Relaxed structures from a DFT study of As on O's site in Ga2O3 (C2/m)

They can include metastable forms and reference structures, such as a clean host or a free molecule. Learned potentials proposed many of the starting structures, and made any amorphous part.

A periodic cell (1 As, 68 Ga and 101 O atoms, charge +4, net moment 1 μB), relaxed in HSE06:
170
Lattice="-3.3507 -4.5598 -11.2842 -1.3888 -12.1593 5.641 -10.8679 6.0797 -5.6454" pbc="T T T"
Ga -13.426 -1.558 -15.207
Ga -13.421 1.562 -15.206
O -13.078 -4.543 -13.498
O -13.011 -1.524 -13.456
O -13.017 1.533 -13.452
Ga -10.172 -3.024 -12.952
Ga -10.158 0.012 -12.954
O -9.168 -1.512 -12.66
O -9.163 -4.545 -12.638
Ga -13.424 -6.064 -12.356
Ga -13.404 -3.037 -12.334
Ga -13.365 -0.004 -12.316
O -5.349 -4.449 -11.782
O -11.515 -3.035 -11.665
O -11.534 -6.086 -11.649
O -11.488 -0.006 -11.644
O -13.595 -7.588 -10.9
O -13.574 -4.583 -10.917
O -7.399 -3.171 -10.91
O -13.557 -1.532 -10.931
Ga -11.729 -7.67 -10.318
Ga -11.711 -4.49 -10.321
Ga -5.551 -2.962 -10.304
Ga -11.661 1.486 -10.295
Ga -11.653 -10.647 -10.237
Ga -11.657 -1.524 -10.234
O -9.807 -7.623 -9.983
O -9.791 -4.536 -9.981
O -9.738 -1.55 -9.915
O -9.772 1.509 -9.897
O -3.538 -6.076 -9.771
Ga -8.755 -9.072 -9.613
As -6.839 -6.08 -9.582
Ga -8.758 -3.071 -9.602
Ga -8.779 -0.015 -9.616
O -12.055 3.016 -9.153
O -12.021 -12.15 -9.083
O -12.055 -9.13 -9.101
O -11.728 -6.081 -9.05
O -12.034 -3.043 -9.093
O -5.929 -1.539 -9.091
O -12.009 -0.01 -9.093
Ga -9.721 -6.079 -9.049
O -6.04 -7.508 -8.902
O -6.05 -4.641 -8.907
O -8.303 -12.095 -7.88
O -8.337 -9.065 -7.83
O -8.373 -6.072 -7.794
O -8.33 -3.071 -7.817
O -8.298 -0.018 -7.843
Ga -11.455 2.912 -7.482
Ga -5.459 -13.616 -7.321
Ga -5.474 -10.609 -7.311
Ga -11.568 -9.113 -7.338
Ga -11.564 -3.066 -7.327
Ga -5.488 -1.529 -7.305
Ga -11.558 -0.061 -7.326
Ga -11.673 -6.083 -7.179
O -10.577 -7.564 -7.06
Ga -5.402 -7.585 -7.131
O -10.569 -4.609 -7.06
Ga -5.404 -4.557 -7.142
O -4.471 -12.116 -7.02
O -10.574 -10.618 -7.022
O -4.446 -9.11 -7.032
O -4.41 -6.071 -6.977
O -4.454 -3.029 -7.022
O -10.57 -1.561 -7.009
O -10.551 1.441 -6.995
O -10.813 4.56 -6.853
Ga -8.665 -13.578 -6.748
Ga -8.67 -10.603 -6.702
Ga -2.536 -3.03 -6.682
Ga -8.664 -1.525 -6.679
Ga -8.642 1.49 -6.681
Ga -8.673 -7.621 -6.581
Ga -8.668 -4.517 -6.57
O -6.807 -13.663 -6.025
O -6.802 -10.608 -6.001
O -12.898 -9.098 -6.031
O -12.993 -6.09 -5.984
O -6.788 -1.537 -5.969
O -6.782 1.53 -5.996
O -6.798 -7.577 -5.936
O -6.785 -4.57 -5.924
O -8.839 -12.158 -5.298
O -8.85 -9.1 -5.257
O -2.691 -4.57 -5.3
O -2.739 -1.536 -5.27
O -8.836 0.002 -5.262
O -8.825 3.05 -5.278
O -8.851 -6.075 -5.239
O -8.843 -3.044 -5.24
Ga -13.103 -7.618 -4.652
Ga -6.98 -12.132 -4.59
Ga -6.956 -9.118 -4.552
Ga -6.95 -0.007 -4.569
Ga -6.929 3.045 -4.592
Ga -6.957 -6.086 -4.514
Ga -6.948 -3.032 -4.529
O -5.078 -12.174 -4.28
O -5.044 -9.131 -4.286
O -11.207 -7.6 -4.265
O -5.037 -6.116 -4.267
O -11.196 -4.561 -4.29
O -11.188 -1.506 -4.274
O -5.077 -15.25 -4.244
O -5.014 -3.059 -4.206
O -5.022 0.003 -4.215
O -11.192 1.567 -4.247
Ga -4.1 -13.691 -3.981
Ga -4.077 -10.66 -3.999
Ga -10.198 -9.117 -3.981
Ga -4.027 -7.631 -3.996
Ga -10.212 -6.081 -3.98
Ga -4.036 -4.605 -4.033
Ga -10.215 -3.033 -3.972
Ga -10.197 0.009 -3.985
Ga -4.05 -1.524 -3.945
O -7.332 -10.634 -3.427
O -7.319 -7.606 -3.39
O -7.296 -4.561 -3.388
O -7.258 -1.516 -3.394
O -7.276 1.53 -3.436
O -3.547 -4.668 -2.262
O -3.564 1.63 -2.28
O -3.596 -13.678 -2.217
O -3.569 -10.693 -2.239
O -9.859 -9.094 -2.178
O -3.553 -7.661 -2.233
O -9.876 -6.107 -2.184
O -9.738 -3.032 -2.205
O -3.621 -1.519 -2.076
Ga -6.845 -10.64 -1.663
Ga -6.798 -7.609 -1.637
Ga -6.803 -4.568 -1.634
Ga -6.804 -1.517 -1.618
O -5.885 -12.173 -1.375
O -5.825 -9.139 -1.39
O -5.804 -6.085 -1.359
O -11.968 -4.482 -1.363
O -5.803 -3.045 -1.342
Ga -3.918 -3.204 -1.203
Ga -3.931 0.173 -1.211
Ga -4.001 -12.173 -1.064
Ga -3.917 -9.168 -1.09
Ga -3.906 -6.181 -1.1
Ga -10.063 -4.546 -1.059
Ga -10.032 -7.6 -0.992
O -1.984 -3.152 -0.499
O -2.038 -9.148 -0.382
O -8.159 -7.585 -0.364
O -2.044 -6.093 -0.383
O -8.188 -4.579 -0.392
Ga -1.432 -1.519 0.21
O -4.115 -10.632 0.316
O -4.078 -7.589 0.336
O -10.221 -6.079 0.353
O -4.036 -4.417 0.379
Ga -2.242 -10.605 1.013
Ga -2.217 -7.606 1.042
Ga -2.183 -4.631 0.979
O -6.421 -9.07 1.346
O -6.39 -6.029 1.351
Ga -5.458 -10.597 1.588
Ga -5.419 -7.557 1.632
O -2.601 -12.154 2.137
O -2.57 -9.11 2.194
O -2.57 -6.05 2.189
Ga -1.999 -12.039 3.803

The perfect supercell (68 Ga and 102 O atoms), relaxed in DD-r2SCAN:
170
Lattice="-3.3507 -4.5598 -11.2842 -1.3888 -12.1593 5.641 -10.8679 6.0797 -5.6454" pbc="T T T"
Ga -13.525 1.52 -15.269
O -13.09 -4.56 -13.491
O -13.09 -1.52 -13.491
O -13.09 1.52 -13.491
Ga -10.172 -3.04 -12.947
Ga -10.172 0 -12.947
O -9.191 -4.56 -12.654
O -9.191 -1.52 -12.654
Ga -13.408 -6.08 -12.332
Ga -13.408 -3.04 -12.332
Ga -13.408 0 -12.332
O -11.521 -6.08 -11.658
O -5.392 -4.56 -11.656
O -11.521 -3.04 -11.658
O -11.521 0 -11.658
O -13.566 -7.6 -10.917
O -7.438 -6.08 -10.914
O -13.566 -4.56 -10.917
O -7.438 -3.04 -10.914
O -13.566 -1.52 -10.917
Ga -11.678 -10.639 -10.243
Ga -11.678 -7.6 -10.243
Ga -5.55 -6.08 -10.241
Ga -11.678 -4.56 -10.243
Ga -5.55 -3.04 -10.241
Ga -11.678 -1.52 -10.243
Ga -11.678 1.52 -10.243
O -9.767 -7.6 -9.919
O -3.638 -6.08 -9.917
O -9.767 -4.56 -9.919
O -9.767 -1.52 -9.919
O -9.767 1.52 -9.919
Ga -8.786 -9.12 -9.626
Ga -8.786 -6.08 -9.626
Ga -8.786 -3.04 -9.626
Ga -8.786 0 -9.626
O -11.997 -12.159 -9.084
O -11.997 -9.119 -9.084
O -5.868 -7.599 -9.081
O -11.997 -6.08 -9.084
O -5.868 -4.56 -9.081
O -11.997 -3.04 -9.084
O -5.868 -1.52 -9.081
O -11.997 0 -9.084
O -11.997 3.04 -9.084
O -8.35 -12.159 -7.848
O -8.35 -9.12 -7.848
O -8.35 -6.08 -7.848
O -8.35 -3.04 -7.848
O -8.35 0 -7.848
Ga -5.433 -13.679 -7.304
Ga -5.433 -10.639 -7.304
Ga -11.561 -9.119 -7.306
Ga -5.433 -7.6 -7.304
Ga -11.561 -6.08 -7.306
Ga -5.433 -4.56 -7.304
Ga -11.561 -3.04 -7.306
Ga -5.433 -1.52 -7.304
Ga -11.561 0 -7.306
Ga -11.561 3.04 -7.306
O -4.452 -12.159 -7.01
O -10.58 -10.639 -7.013
O -4.452 -9.119 -7.01
O -10.58 -7.6 -7.013
O -4.452 -6.08 -7.01
O -10.58 -4.56 -7.013
O -4.452 -3.04 -7.01
O -10.58 -1.52 -7.013
O -10.58 1.52 -7.013
O -10.58 4.56 -7.013
Ga -8.669 -13.679 -6.689
Ga -8.669 -10.639 -6.689
Ga -8.669 -7.6 -6.689
Ga -8.669 -4.56 -6.689
Ga -2.54 -3.04 -6.686
Ga -8.669 -1.52 -6.689
Ga -8.669 1.52 -6.689
O -6.781 -13.679 -6.015
O -6.781 -10.639 -6.015
O -12.909 -9.12 -6.017
O -6.781 -7.6 -6.015
O -12.909 -6.08 -6.017
O -6.781 -4.56 -6.015
O -6.781 -1.52 -6.015
O -6.781 1.52 -6.015
O -8.826 -12.159 -5.273
O -8.826 -9.119 -5.273
O -8.826 -6.08 -5.273
O -2.698 -4.56 -5.271
O -8.826 -3.04 -5.273
O -2.698 -1.52 -5.271
O -8.826 0 -5.273
O -8.826 3.04 -5.273
Ga -6.939 -12.159 -4.6
Ga -6.939 -9.119 -4.6
Ga -13.067 -7.6 -4.602
Ga -6.939 -6.08 -4.6
Ga -6.939 -3.04 -4.6
Ga -6.939 0 -4.6
Ga -6.939 3.04 -4.6
O -5.027 -15.199 -4.276
O -5.027 -12.159 -4.276
O -5.027 -9.12 -4.276
O -11.156 -7.6 -4.278
O -5.027 -6.08 -4.276
O -11.156 -4.56 -4.278
O -5.027 -3.04 -4.276
O -11.156 -1.52 -4.278
O -5.027 0 -4.276
O -11.156 1.52 -4.278
Ga -4.046 -13.679 -3.983
Ga -4.046 -10.639 -3.983
Ga -10.175 -9.12 -3.985
Ga -4.046 -7.6 -3.983
Ga -10.175 -6.08 -3.985
Ga -4.046 -4.56 -3.983
Ga -10.175 -3.04 -3.985
Ga -4.046 -1.52 -3.983
Ga -10.175 0 -3.985
Ga -10.175 3.04 -3.985
O -7.257 -10.639 -3.44
O -7.257 -7.599 -3.44
O -7.257 -4.56 -3.44
O -7.257 -1.52 -3.44
O -7.257 1.52 -3.44
O -3.611 -13.679 -2.205
O -3.611 -10.64 -2.205
O -9.739 -9.12 -2.207
O -3.611 -7.6 -2.205
O -9.739 -6.08 -2.207
O -3.611 -4.56 -2.205
O -9.739 -3.04 -2.207
O -3.611 -1.52 -2.205
O -3.611 1.52 -2.205
Ga -6.822 -10.639 -1.663
Ga -6.822 -7.6 -1.662
Ga -6.822 -4.56 -1.662
Ga -6.822 -1.52 -1.662
O -5.841 -12.159 -1.369
O -5.841 -9.119 -1.369
O -5.841 -6.08 -1.369
O -11.969 -4.56 -1.372
O -5.841 -3.04 -1.369
Ga -3.929 -12.159 -1.045
Ga -3.929 -9.12 -1.045
Ga -10.058 -7.6 -1.048
Ga -3.929 -6.08 -1.045
Ga -10.058 -4.56 -1.048
Ga -3.929 -3.04 -1.045
Ga -3.929 0 -1.045
O -2.042 -9.12 -0.372
O -8.17 -7.6 -0.374
O -2.042 -6.08 -0.372
O -8.17 -4.56 -0.374
O -2.042 -3.04 -0.372
O -4.087 -10.639 0.37
O -4.087 -7.6 0.37
O -10.215 -6.08 0.368
O -4.087 -4.56 0.37
Ga -2.199 -10.639 1.043
Ga -2.199 -7.6 1.043
Ga -2.199 -4.56 1.043
O -6.416 -9.12 1.365
O -6.416 -6.08 1.365
Ga -5.435 -10.639 1.658
Ga -5.435 -7.6 1.658
O -2.518 -12.159 2.203
O -2.518 -9.119 2.203
O -2.518 -6.08 2.203
Ga -2.082 -12.159 3.981

The perfect supercell (68 Ga and 102 O atoms), relaxed in HISS:
170
Lattice="-3.3507 -4.5598 -11.2842 -1.3888 -12.1593 5.641 -10.8679 6.0797 -5.6454" pbc="T T T"
Ga -13.527 1.52 -15.272
O -13.096 -4.56 -13.494
O -13.096 -1.52 -13.494
O -13.096 1.52 -13.494
Ga -10.171 -3.04 -12.944
Ga -10.171 0 -12.944
O -9.191 -4.56 -12.652
O -9.191 -1.52 -12.652
Ga -13.407 -6.08 -12.336
Ga -13.407 -3.04 -12.336
Ga -13.407 0 -12.336
O -11.522 -6.08 -11.661
O -5.394 -4.56 -11.659
O -11.522 -3.04 -11.661
O -11.522 0 -11.661
O -13.565 -7.6 -10.913
O -7.436 -6.08 -10.911
O -13.565 -4.56 -10.913
O -7.436 -3.04 -10.911
O -13.565 -1.52 -10.913
Ga -11.679 -10.639 -10.239
Ga -11.679 -7.6 -10.239
Ga -5.551 -6.08 -10.237
Ga -11.679 -4.56 -10.239
Ga -5.551 -3.04 -10.237
Ga -11.679 -1.52 -10.239
Ga -11.679 1.52 -10.239
O -9.767 -7.6 -9.921
O -3.638 -6.08 -9.919
O -9.767 -4.56 -9.921
O -9.767 -1.52 -9.921
O -9.767 1.52 -9.921
Ga -8.787 -9.12 -9.629
Ga -8.787 -6.08 -9.629
Ga -8.787 -3.04 -9.629
Ga -8.787 0 -9.629
O -11.991 -12.159 -9.081
O -11.991 -9.119 -9.081
O -5.862 -7.6 -9.078
O -11.991 -6.08 -9.081
O -5.862 -4.56 -9.078
O -11.991 -3.04 -9.081
O -5.862 -1.52 -9.078
O -11.991 0 -9.081
O -11.991 3.04 -9.081
O -8.356 -12.159 -7.851
O -8.356 -9.12 -7.851
O -8.356 -6.08 -7.851
O -8.356 -3.04 -7.851
O -8.356 0 -7.851
Ga -5.431 -13.679 -7.3
Ga -5.431 -10.639 -7.3
Ga -11.56 -9.119 -7.303
Ga -5.431 -7.6 -7.3
Ga -11.56 -6.08 -7.303
Ga -5.431 -4.56 -7.3
Ga -11.56 -3.04 -7.303
Ga -5.431 -1.52 -7.3
Ga -11.56 0 -7.303
Ga -11.56 3.04 -7.303
O -4.452 -12.159 -7.008
O -10.58 -10.639 -7.011
O -4.452 -9.119 -7.008
O -10.58 -7.6 -7.011
O -4.452 -6.08 -7.008
O -10.58 -4.56 -7.011
O -4.452 -3.04 -7.008
O -10.58 -1.52 -7.011
O -10.58 1.52 -7.011
O -10.58 4.56 -7.011
Ga -8.668 -13.679 -6.692
Ga -8.668 -10.639 -6.692
Ga -8.668 -7.6 -6.692
Ga -8.668 -4.56 -6.692
Ga -2.539 -3.04 -6.69
Ga -8.668 -1.52 -6.692
Ga -8.668 1.52 -6.692
O -6.782 -13.679 -6.018
O -6.782 -10.639 -6.018
O -12.911 -9.12 -6.02
O -6.782 -7.6 -6.018
O -12.911 -6.08 -6.02
O -6.782 -4.56 -6.018
O -6.782 -1.52 -6.018
O -6.782 1.52 -6.018
O -8.825 -12.159 -5.27
O -8.825 -9.119 -5.27
O -8.825 -6.08 -5.27
O -2.697 -4.56 -5.268
O -8.825 -3.04 -5.27
O -2.697 -1.52 -5.268
O -8.825 0 -5.27
O -8.825 3.04 -5.27
Ga -6.94 -12.159 -4.596
Ga -6.94 -9.119 -4.596
Ga -13.068 -7.6 -4.598
Ga -6.94 -6.08 -4.596
Ga -6.94 -3.04 -4.596
Ga -6.94 0 -4.596
Ga -6.94 3.04 -4.596
O -5.027 -15.199 -4.278
O -5.027 -12.159 -4.278
O -5.027 -9.12 -4.278
O -11.155 -7.6 -4.28
O -5.027 -6.08 -4.278
O -11.155 -4.56 -4.28
O -5.027 -3.04 -4.278
O -11.155 -1.52 -4.28
O -5.027 0 -4.278
O -11.155 1.52 -4.28
Ga -4.048 -13.679 -3.986
Ga -4.048 -10.639 -3.986
Ga -10.176 -9.12 -3.988
Ga -4.048 -7.6 -3.986
Ga -10.176 -6.08 -3.988
Ga -4.048 -4.56 -3.986
Ga -10.176 -3.04 -3.988
Ga -4.048 -1.52 -3.986
Ga -10.176 0 -3.988
Ga -10.176 3.04 -3.988
O -7.251 -10.639 -3.437
O -7.251 -7.6 -3.437
O -7.251 -4.56 -3.437
O -7.251 -1.52 -3.437
O -7.251 1.52 -3.437
O -3.617 -13.679 -2.208
O -3.617 -10.639 -2.208
O -9.745 -9.12 -2.21
O -3.617 -7.6 -2.208
O -9.745 -6.08 -2.21
O -3.617 -4.56 -2.208
O -9.745 -3.04 -2.21
O -3.617 -1.52 -2.208
O -3.617 1.52 -2.208
Ga -6.82 -10.639 -1.659
Ga -6.82 -7.6 -1.659
Ga -6.82 -4.56 -1.659
Ga -6.82 -1.52 -1.659
O -5.841 -12.159 -1.367
O -5.841 -9.119 -1.367
O -5.841 -6.08 -1.367
O -11.969 -4.56 -1.37
O -5.841 -3.04 -1.367
Ga -10.056 -7.6 -1.051
Ga -10.056 -4.56 -1.051
Ga -3.928 -12.159 -1.049
Ga -3.928 -9.12 -1.049
Ga -3.928 -6.08 -1.049
Ga -3.928 -3.04 -1.049
Ga -3.928 0 -1.049
O -2.043 -9.12 -0.375
O -8.171 -7.6 -0.377
O -2.043 -6.08 -0.375
O -8.171 -4.56 -0.377
O -2.043 -3.04 -0.375
O -4.085 -10.639 0.373
O -4.085 -7.6 0.373
O -10.214 -6.08 0.371
O -4.085 -4.56 0.373
Ga -2.2 -10.639 1.047
Ga -2.2 -7.6 1.047
Ga -2.2 -4.56 1.047
O -6.416 -9.12 1.363
O -6.416 -6.08 1.363
Ga -5.437 -10.639 1.655
Ga -5.437 -7.6 1.655
O -2.512 -12.159 2.206
O -2.512 -9.119 2.206
O -2.512 -6.08 2.206
Ga -2.081 -12.159 3.984

The perfect supercell (68 Ga and 102 O atoms), relaxed in r2SCAN:
170
Lattice="-3.3507 -4.5598 -11.2842 -1.3888 -12.1593 5.641 -10.8679 6.0797 -5.6454" pbc="T T T"
Ga -13.519 1.52 -15.266
O -13.052 -4.56 -13.493
O -13.052 -1.52 -13.493
O -13.052 1.52 -13.493
Ga -10.179 -3.04 -12.95
Ga -10.179 0 -12.95
O -9.186 -4.56 -12.662
O -9.186 -1.52 -12.662
Ga -13.404 -6.08 -12.335
Ga -13.404 -3.04 -12.335
Ga -13.404 0 -12.335
O -11.515 -6.08 -11.645
O -5.387 -4.56 -11.643
O -11.515 -3.04 -11.645
O -11.515 0 -11.645
O -13.571 -7.6 -10.93
O -7.443 -6.08 -10.927
O -13.571 -4.56 -10.93
O -7.443 -3.04 -10.927
O -13.571 -1.52 -10.93
Ga -11.682 -10.639 -10.24
Ga -11.682 -7.6 -10.24
Ga -5.554 -6.08 -10.238
Ga -11.682 -4.56 -10.24
Ga -5.554 -3.04 -10.238
Ga -11.682 -1.52 -10.24
Ga -11.682 1.52 -10.24
O -9.772 -7.6 -9.911
O -3.644 -6.08 -9.909
O -9.772 -4.56 -9.911
O -9.772 -1.52 -9.911
O -9.772 1.52 -9.911
Ga -8.779 -9.12 -9.623
Ga -8.779 -6.08 -9.623
Ga -8.779 -3.04 -9.623
Ga -8.779 0 -9.623
O -12.035 -12.159 -9.082
O -12.035 -9.119 -9.082
O -5.906 -7.6 -9.08
O -12.035 -6.08 -9.082
O -5.906 -4.56 -9.08
O -12.035 -3.04 -9.082
O -5.906 -1.52 -9.08
O -12.035 0 -9.082
O -12.035 3.04 -9.082
O -8.312 -12.159 -7.849
O -8.312 -9.12 -7.849
O -8.312 -6.08 -7.849
O -8.312 -3.04 -7.849
O -8.312 0 -7.849
Ga -5.44 -13.679 -7.306
Ga -5.44 -10.639 -7.306
Ga -11.568 -9.119 -7.309
Ga -5.44 -7.6 -7.306
Ga -11.568 -6.08 -7.309
Ga -5.44 -4.56 -7.306
Ga -11.568 -3.04 -7.309
Ga -5.44 -1.52 -7.306
Ga -11.568 0 -7.309
Ga -11.568 3.04 -7.309
O -4.447 -12.159 -7.018
O -10.575 -10.639 -7.021
O -4.447 -9.12 -7.018
O -10.575 -7.6 -7.021
O -4.447 -6.08 -7.018
O -10.575 -4.56 -7.021
O -4.447 -3.04 -7.018
O -10.575 -1.52 -7.021
O -10.575 1.52 -7.021
O -10.575 4.56 -7.021
Ga -8.665 -13.679 -6.691
Ga -8.665 -10.639 -6.691
Ga -8.665 -7.6 -6.691
Ga -8.665 -4.56 -6.691
Ga -2.536 -3.04 -6.689
Ga -8.665 -1.52 -6.691
Ga -8.665 1.52 -6.691
O -6.776 -13.679 -6.002
O -6.776 -10.639 -6.002
O -12.904 -9.119 -6.004
O -6.776 -7.6 -6.002
O -12.904 -6.08 -6.004
O -6.776 -4.56 -6.002
O -6.776 -1.52 -6.002
O -6.776 1.52 -6.002
O -8.832 -12.159 -5.286
O -8.832 -9.12 -5.286
O -8.832 -6.08 -5.286
O -2.703 -4.56 -5.284
O -8.832 -3.04 -5.286
O -2.703 -1.52 -5.284
O -8.832 0 -5.286
O -8.832 3.04 -5.286
Ga -6.943 -12.159 -4.597
Ga -6.943 -9.12 -4.597
Ga -13.071 -7.6 -4.599
Ga -6.943 -6.08 -4.597
Ga -6.943 -3.04 -4.597
Ga -6.943 0 -4.597
Ga -6.943 3.04 -4.597
O -5.032 -15.199 -4.268
O -5.032 -12.159 -4.268
O -5.032 -9.12 -4.268
O -11.161 -7.6 -4.27
O -5.032 -6.08 -4.268
O -11.161 -4.56 -4.27
O -5.032 -3.04 -4.268
O -11.161 -1.52 -4.27
O -5.032 0 -4.268
O -11.161 1.52 -4.27
Ga -4.039 -13.679 -3.98
Ga -4.039 -10.639 -3.98
Ga -10.168 -9.12 -3.982
Ga -4.039 -7.6 -3.98
Ga -10.168 -6.08 -3.982
Ga -4.039 -4.56 -3.98
Ga -10.168 -3.04 -3.982
Ga -4.039 -1.52 -3.98
Ga -10.168 0 -3.982
Ga -10.168 3.04 -3.982
O -7.295 -10.639 -3.439
O -7.295 -7.6 -3.439
O -7.295 -4.56 -3.439
O -7.295 -1.52 -3.439
O -7.295 1.52 -3.439
O -3.573 -13.679 -2.206
O -3.573 -10.639 -2.206
O -9.701 -9.12 -2.208
O -3.573 -7.6 -2.206
O -9.701 -6.08 -2.208
O -3.573 -4.56 -2.206
O -9.701 -3.04 -2.208
O -3.573 -1.52 -2.206
O -3.573 1.52 -2.206
Ga -6.828 -10.639 -1.665
Ga -6.828 -7.6 -1.665
Ga -6.828 -4.56 -1.665
Ga -6.828 -1.52 -1.665
O -5.836 -12.159 -1.377
O -5.836 -9.12 -1.377
O -5.836 -6.08 -1.377
O -11.964 -4.56 -1.38
O -5.836 -3.04 -1.377
Ga -10.054 -7.6 -1.05
Ga -10.054 -4.56 -1.05
Ga -3.925 -12.159 -1.048
Ga -3.925 -9.12 -1.048
Ga -3.925 -6.08 -1.048
Ga -3.925 -3.04 -1.048
Ga -3.925 0 -1.048
O -2.036 -9.12 -0.359
O -8.165 -7.6 -0.361
O -2.036 -6.08 -0.359
O -8.165 -4.56 -0.361
O -2.036 -3.04 -0.359
O -4.092 -10.639 0.357
O -4.092 -7.6 0.357
O -10.22 -6.08 0.355
O -4.092 -4.56 0.357
Ga -2.203 -10.639 1.046
Ga -2.203 -7.6 1.046
Ga -2.203 -4.56 1.046
O -6.421 -9.12 1.373
O -6.421 -6.08 1.373
Ga -5.428 -10.639 1.661
Ga -5.428 -7.6 1.661
O -2.556 -12.159 2.204
O -2.556 -9.12 2.204
O -2.556 -6.08 2.204
Ga -2.089 -12.159 3.978

A periodic cell (1 As, 68 Ga and 101 O atoms, charge +3), relaxed in HSE06:
170
Lattice="-3.3507 -4.5598 -11.2842 -1.3888 -12.1593 5.641 -10.8679 6.0797 -5.6454" pbc="T T T"
Ga -13.439 -1.559 -15.213
Ga -13.437 1.551 -15.216
O -13.073 -4.543 -13.506
O -13.023 -1.532 -13.459
O -13.04 1.515 -13.46
Ga -10.171 -3.037 -12.93
Ga -10.165 0.003 -12.949
O -9.17 -1.518 -12.652
O -9.145 -4.553 -12.613
Ga -13.413 -6.062 -12.355
Ga -13.405 -3.049 -12.324
Ga -13.393 -0.016 -12.322
O -11.521 -6.08 -11.649
O -11.511 -3.051 -11.643
O -11.501 -0.015 -11.648
O -13.597 -7.597 -10.919
O -13.584 -4.569 -10.94
O -7.398 -3.179 -10.912
O -13.569 -1.532 -10.934
Ga -5.547 -2.974 -10.304
Ga -11.674 1.481 -10.306
Ga -11.658 -10.629 -10.231
Ga -11.733 -7.605 -10.241
Ga -11.718 -4.547 -10.249
Ga -11.664 -1.538 -10.238
O -9.818 -7.613 -9.905
O -9.804 -4.532 -9.907
O -9.74 -1.543 -9.914
O -9.778 1.511 -9.893
O -3.534 -6.084 -9.826
As -6.666 -6.085 -9.74
Ga -8.753 -9.081 -9.603
Ga -8.754 -3.053 -9.592
Ga -8.781 -0.009 -9.612
Ga -9.074 -6.074 -9.347
O -12.063 3.018 -9.181
O -12.017 -12.148 -9.079
O -12.06 -9.125 -9.088
O -11.975 -6.076 -9.083
O -12.043 -3.04 -9.085
O -5.922 -1.54 -9.095
O -12.013 -0.013 -9.098
O -6.054 -7.557 -8.919
O -6.066 -4.604 -8.924
O -8.308 -12.093 -7.878
O -8.343 -9.069 -7.82
O -8.33 -3.062 -7.808
O -8.286 -0.018 -7.844
O -8.43 -6.066 -7.645
Ga -11.43 2.908 -7.525
Ga -5.459 -13.62 -7.33
Ga -5.473 -10.612 -7.313
Ga -11.575 -9.124 -7.327
Ga -11.591 -6.081 -7.294
Ga -11.572 -3.05 -7.32
Ga -5.48 -1.53 -7.307
Ga -11.563 -0.051 -7.328
Ga -5.452 -4.566 -7.155
Ga -5.445 -7.594 -7.143
O -4.466 -12.119 -7.032
O -10.579 -10.632 -7.014
O -4.456 -9.106 -7.039
O -10.613 -7.602 -6.979
O -4.445 -6.079 -7.001
O -10.606 -4.565 -6.983
O -4.476 -3.047 -7.02
O -10.57 -1.546 -7.008
O -10.531 1.439 -7.015
O -10.802 4.564 -6.893
Ga -8.665 -13.575 -6.747
Ga -8.674 -10.601 -6.696
Ga -2.557 -3.046 -6.694
Ga -8.662 -1.524 -6.675
Ga -8.63 1.488 -6.678
Ga -8.717 -7.612 -6.57
Ga -8.713 -4.522 -6.558
O -6.807 -13.66 -6.029
O -6.802 -10.617 -6.002
O -12.919 -9.126 -6.039
O -12.946 -6.093 -6.043
O -6.781 -1.529 -5.969
O -6.771 1.526 -5.992
O -6.814 -7.592 -5.918
O -6.797 -4.557 -5.901
O -8.841 -12.161 -5.294
O -2.711 -4.586 -5.311
O -2.73 -1.536 -5.291
O -8.829 0.003 -5.26
O -8.819 3.043 -5.272
O -8.854 -9.111 -5.247
O -8.854 -6.073 -5.164
O -8.844 -3.032 -5.23
Ga -13.085 -7.61 -4.702
Ga -6.975 -12.135 -4.594
Ga -6.958 -9.114 -4.553
Ga -6.939 -0.006 -4.569
Ga -6.929 3.047 -4.581
Ga -6.981 -6.083 -4.499
Ga -6.946 -3.035 -4.531
O -5.074 -15.251 -4.259
O -5.072 -12.177 -4.29
O -5.047 -9.138 -4.288
O -5.053 -6.123 -4.276
O -11.19 -1.507 -4.276
O -11.187 1.558 -4.262
O -11.217 -7.606 -4.216
O -11.204 -4.556 -4.249
O -5.008 -3.05 -4.202
O -5.009 0.005 -4.213
Ga -4.092 -13.695 -3.997
Ga -4.07 -10.664 -4.012
Ga -10.197 -9.118 -3.973
Ga -4.041 -7.634 -4.002
Ga -10.227 -6.08 -3.952
Ga -4.057 -4.612 -4.047
Ga -10.214 -3.032 -3.964
Ga -4.029 -1.521 -3.961
Ga -10.195 0.005 -3.988
O -7.325 -10.638 -3.427
O -7.314 -7.612 -3.374
O -7.272 -4.548 -3.362
O -7.244 -1.513 -3.394
O -7.259 1.525 -3.424
O -3.565 -4.685 -2.279
O -3.573 1.647 -2.295
O -3.624 -13.703 -2.228
O -3.593 -10.678 -2.248
O -9.844 -9.094 -2.171
O -3.567 -7.66 -2.238
O -9.864 -6.098 -2.161
O -9.713 -3.022 -2.206
O -3.604 -1.517 -2.094
Ga -6.833 -10.647 -1.664
Ga -6.802 -7.606 -1.625
Ga -6.796 -4.553 -1.604
Ga -6.799 -1.516 -1.619
O -5.87 -12.178 -1.375
O -5.831 -9.137 -1.379
O -11.946 -4.472 -1.378
O -5.807 -6.081 -1.345
O -5.782 -3.031 -1.309
Ga -3.886 -3.211 -1.229
Ga -3.9 0.181 -1.237
Ga -3.962 -12.179 -1.091
Ga -3.925 -9.167 -1.096
Ga -3.909 -6.183 -1.1
Ga -10.029 -7.596 -0.983
Ga -10.043 -4.527 -1.041
O -1.956 -3.198 -0.568
O -1.971 0.157 -0.568
O -2.054 -9.126 -0.382
O -8.159 -7.583 -0.352
O -2.05 -6.093 -0.386
O -8.174 -4.558 -0.36
Ga -1.441 -1.519 0.135
O -4.106 -10.637 0.301
O -4.087 -7.583 0.338
O -10.217 -6.079 0.363
O -4.038 -4.403 0.378
Ga -2.225 -10.615 0.972
Ga -2.223 -7.609 1.043
Ga -2.183 -4.619 0.985
O -6.419 -9.069 1.343
O -6.394 -6.029 1.358
Ga -5.447 -10.593 1.57
Ga -5.423 -7.556 1.635
O -2.597 -12.154 2.1
O -2.575 -9.118 2.185
O -2.573 -6.052 2.186
Ga -1.971 -12.024 3.759
